Relaxed surfaces of MoAu2O6 (P42/mnm)

Miller indices refer to the conventional cell with roughly a = 5.0 Å, c = 9.2 Å. A slab's termination, or an adsorbate's site, needn't be the most stable one. Unless it was free, the lattice is the bulk crystal's, which may come from another functional.

A (201) slab (20 Au, 10 Mo and 60 O atoms), relaxed in r2SCAN with the first 40 atoms held:
90
Lattice="5.0318 0 0 0 18.9255 0 0 0 28.3523" pbc="T T F"
Au 2.516 18.369 11.544
O 4.179 5.827 11.58
O 1.663 4.019 11.922
Au 0 10.403 11.957
O 3.549 16.644 12.141
Mo 2.516 2.39 12.357
O 4.179 8.631 12.353
O 0.852 15.075 12.361
O 1.482 7.062 12.574
O 3.368 0.762 12.792
Au 0 13.303 12.757
O 0.852 17.878 13.135
Au 2.516 5.337 13.17
O 3.998 11.578 13.353
O 3.368 3.565 13.566
O 1.663 10.009 13.574
Mo 0 16.25 13.57
O 1.033 1.996 13.786
Au 2.516 8.237 13.97
O 4.179 14.621 14.005
O 1.663 12.813 14.347
Au 0 0.272 14.383
O 3.549 6.512 14.566
O 0.852 4.943 14.787
Mo 2.516 11.184 14.782
O 4.179 17.425 14.778
O 1.482 15.856 14.999
Au 0 3.171 15.182
O 3.368 9.555 15.218
O 0.852 7.747 15.56
Au 2.516 14.131 15.595
O 3.998 1.447 15.779
Mo 0 6.118 15.995
O 3.368 12.359 15.991
O 1.663 18.803 15.999
O 1.033 10.79 16.212
O 4.179 4.49 16.43
Au 2.516 17.031 16.395
O 1.663 2.681 16.773
Au 0 9.065 16.808
O 0.17 18.903 5.911
O 4.111 16.573 7.279
Mo 4.958 18.243 7.433
O 1.423 17.011 7.656
O 4.381 13.606 7.843
Au 0.475 15.348 7.97
O 3.859 0.601 8.316
O 1.102 0.119 8.78
O 1.837 11.725 9.013
O 1.974 14.406 9.008
O 4.135 11.168 9.083
Mo 3.352 12.872 9.084
Au 2.638 10.012 9.653
Au 5 1.26 9.81
O 3.646 8.21 9.845
O 0.552 6.226 9.852
Au 4.785 4.418 10.3
O 1.7 17.07 10.349
O 1.037 9.15 10.594
Au 2.771 15.476 10.577
O 3.701 13.617 10.658
O 3.851 2.682 10.905
Mo 4.918 7.593 10.945
O 1.461 1.274 11.179
O 0.923 12.067 11.546
O 3.439 15.367 16.806
O 3.977 7.235 17.173
Mo 2.402 0.916 17.407
O 1.335 5.826 17.447
O 1.185 13.817 17.694
Au 0.255 11.957 17.775
O 3.553 18.284 17.758
O 4.215 10.364 18.004
Au 2.269 4.09 18.052
O 1.13 0.298 18.508
O 3.068 2.282 18.501
Au 2.484 7.248 18.542
Au 0.122 17.422 18.699
O 4.489 13.028 19.344
Mo 0.836 14.562 19.268
O 4.353 15.709 19.339
O 1.619 16.266 19.269
O 3.618 8.389 19.573
O 1.343 7.907 20.037
Au 2.991 12.086 20.382
O 1.865 13.828 20.51
O 3.939 10.423 20.696
Mo 2.442 9.19 20.919
O 1.595 10.861 21.073
O 2.685 8.531 22.442

A (110) slab (12 Au, 6 Mo and 36 O atoms), relaxed in r2SCAN with the first 21 atoms held:
54
Lattice="7.116 0 0 0 9.1222 0 0 0 25.254" pbc="T T F"
O 3.558 3.107 10.848
O 3.558 6.015 10.848
O 3.558 0 11.104
O 0 0 11.739
O 0 3.107 11.995
O 0 6.015 11.995
Mo 3.558 0 13.2
Au 0 1.504 13.2
O 2.352 1.454 13.2
O 4.764 1.454 13.2
Au 3.558 3.057 13.2
Mo 0 4.561 13.2
O 2.097 4.561 13.2
O 5.019 4.561 13.2
Au 3.558 6.065 13.2
Au 0 7.618 13.2
O 2.352 7.668 13.2
O 4.764 7.668 13.2
O 0 3.107 14.406
O 0 6.015 14.406
O 0 0 14.662
O 0 0.203 7.619
O 0 3.098 7.862
O 3.558 0 8.442
O 3.558 3.114 8.419
O 3.558 5.994 8.409
Mo 0 0.02 9.271
Mo 3.558 4.559 9.538
Au 0 6.106 9.514
O 1.224 7.687 9.546
O 5.892 7.687 9.546
Au 3.558 1.509 9.689
Au 0 3.049 9.734
O 1.407 4.597 9.672
O 5.709 4.597 9.672
Au 3.558 7.609 9.685
O 1.244 1.473 9.821
O 5.872 1.473 9.821
O 3.558 0.002 15.178
O 3.558 4.564 15.583
Mo 0 0.005 16.494
Au 3.558 1.489 16.577
Au 3.558 7.639 16.578
O 1.2 1.362 17.035
O 5.916 1.362 17.035
O 1.199 7.769 17.035
O 5.917 7.769 17.035
Au 0 3.011 17.214
Au 0 6.12 17.215
Mo 3.558 4.565 17.273
O 1.363 4.565 17.433
O 5.753 4.565 17.433
O 3.558 2.937 18.031
O 3.558 6.192 18.032

A (101) slab (12 Au, 6 Mo and 36 O atoms), relaxed in r2SCAN with the first 24 atoms held:
54
Lattice="5.0318 0 0 0 10.4179 0 0 0 27.7978" pbc="T T F"
Au 0 2.88 11.696
O 0.852 4.696 11.724
Au 2.516 8.089 11.696
O 1.663 9.905 11.724
O 3.998 1.064 11.874
O 3.549 6.273 11.874
O 1.663 2.033 13.129
O 0.852 7.242 13.129
Mo 2.516 0.348 13.173
O 4.179 3.872 13.217
Mo 0 5.557 13.173
O 3.368 9.081 13.217
O 1.482 4.841 14.471
O 1.033 10.05 14.471
O 3.368 1.21 14.621
Au 2.516 3.025 14.649
O 4.179 6.419 14.621
Au 0 8.234 14.649
Au 0 0.45 16.102
O 0.852 2.265 16.13
Au 2.516 5.659 16.102
O 1.663 7.474 16.13
O 3.549 3.843 16.28
O 3.998 9.052 16.28
O 4.161 9.366 6.971
O 2.425 2.386 7.125
O 4.841 3.698 7.724
O 1.37 7.38 7.689
O 4.115 6.715 7.773
Au 0.659 5.551 7.881
Mo 4.831 8.422 8.177
Mo 3.434 2.845 8.384
O 2.297 4.557 8.523
O 1.169 9.711 8.843
O 3.878 1.149 8.977
O 4.17 8.868 9.901
Au 0.111 0.205 10.248
Au 2.869 5.411 10.216
O 1.825 7.103 10.155
O 1.075 1.933 10.35
O 3.483 3.53 10.352
O 1.086 4.314 17.385
O 4.076 1.413 17.505
Mo 4.818 3.176 17.525
O 3.595 6.631 17.488
O 1.399 9.746 17.537
Mo 2.585 8.167 17.807
Au 2.114 0.594 18.919
O 3.385 9.42 18.864
O 0.914 2.156 19.095
O 1.56 7.437 19.069
O 4.3 4.161 19.162
Au 0.386 5.869 19.351
Au 2.56 3.221 19.465

A (102) slab (16 Au, 8 Mo and 48 O atoms), relaxed in r2SCAN with the first 30 atoms held:
72
Lattice="5.0318 0 0 0 13.5827 0 0 0 28.399" pbc="T T F"
O 3.368 1.544 11.625
Mo 0 6.126 11.665
O 1.663 10.709 11.705
Au 2.516 3.252 12.24
O 0.852 7.735 12.17
O 3.998 12.152 12.359
O 1.482 5.028 12.661
Au 0 0.345 12.779
O 3.368 9.445 12.85
O 4.179 6.472 13.315
O 0.852 2.053 13.394
Mo 2.516 11.054 13.355
Au 0 8.18 13.93
O 1.663 12.662 13.86
O 3.549 3.497 14.049
O 1.033 9.955 14.35
O 4.179 0.79 14.539
Au 2.516 5.272 14.469
Mo 0 2.398 15.044
O 3.368 11.399 15.005
O 1.663 6.981 15.084
O 0.852 4.007 15.549
Au 2.516 13.107 15.62
O 3.998 8.424 15.738
O 1.482 1.3 16.04
O 3.368 5.717 16.229
Au 0 10.2 16.159
O 4.179 2.743 16.694
Mo 2.516 7.326 16.734
O 0.852 11.908 16.774
O 3.09 11.237 6.879
O 4.528 8.858 7.027
Au 2.289 12.922 7.596
Mo 3.915 10.087 7.995
O 3.561 4.12 8.382
O 1.607 0.981 8.515
O 0.932 4.903 8.678
O 0.323 10.806 8.897
Au 0.078 3.269 9.247
O 2.806 9.428 9.238
Au 2.622 5.542 9.339
O 4.098 1.588 9.359
O 3.382 12.553 9.885
Mo 2.591 0.725 10.031
O 1.377 6.898 10.102
O 1.737 2.71 10.349
O 3.936 6.689 10.363
Au 4.866 11.522 10.711
Au 1.786 8.749 10.778
O 1.169 0.131 11.122
O 4.586 4.457 11.462
O 2.07 8.995 16.938
O 3.685 13.321 17.277
Au 4.302 4.703 17.621
Au 2.35 1.93 17.688
O 1.42 6.764 18.036
O 4.253 10.742 18.05
O 3.893 6.554 18.297
Mo 0.075 12.727 18.368
O 0.866 0.899 18.514
O 1.582 11.864 19.04
Au 0.106 7.91 19.06
O 0.29 4.024 19.161
Au 2.594 10.183 19.152
O 2.839 2.646 19.502
O 3.448 8.549 19.721
O 4.123 12.471 19.884
O 1.045 9.332 20.017
Mo 1.399 3.365 20.404
Au 4.805 0.53 20.803
O 2.012 4.594 21.372
O 0.574 2.215 21.52
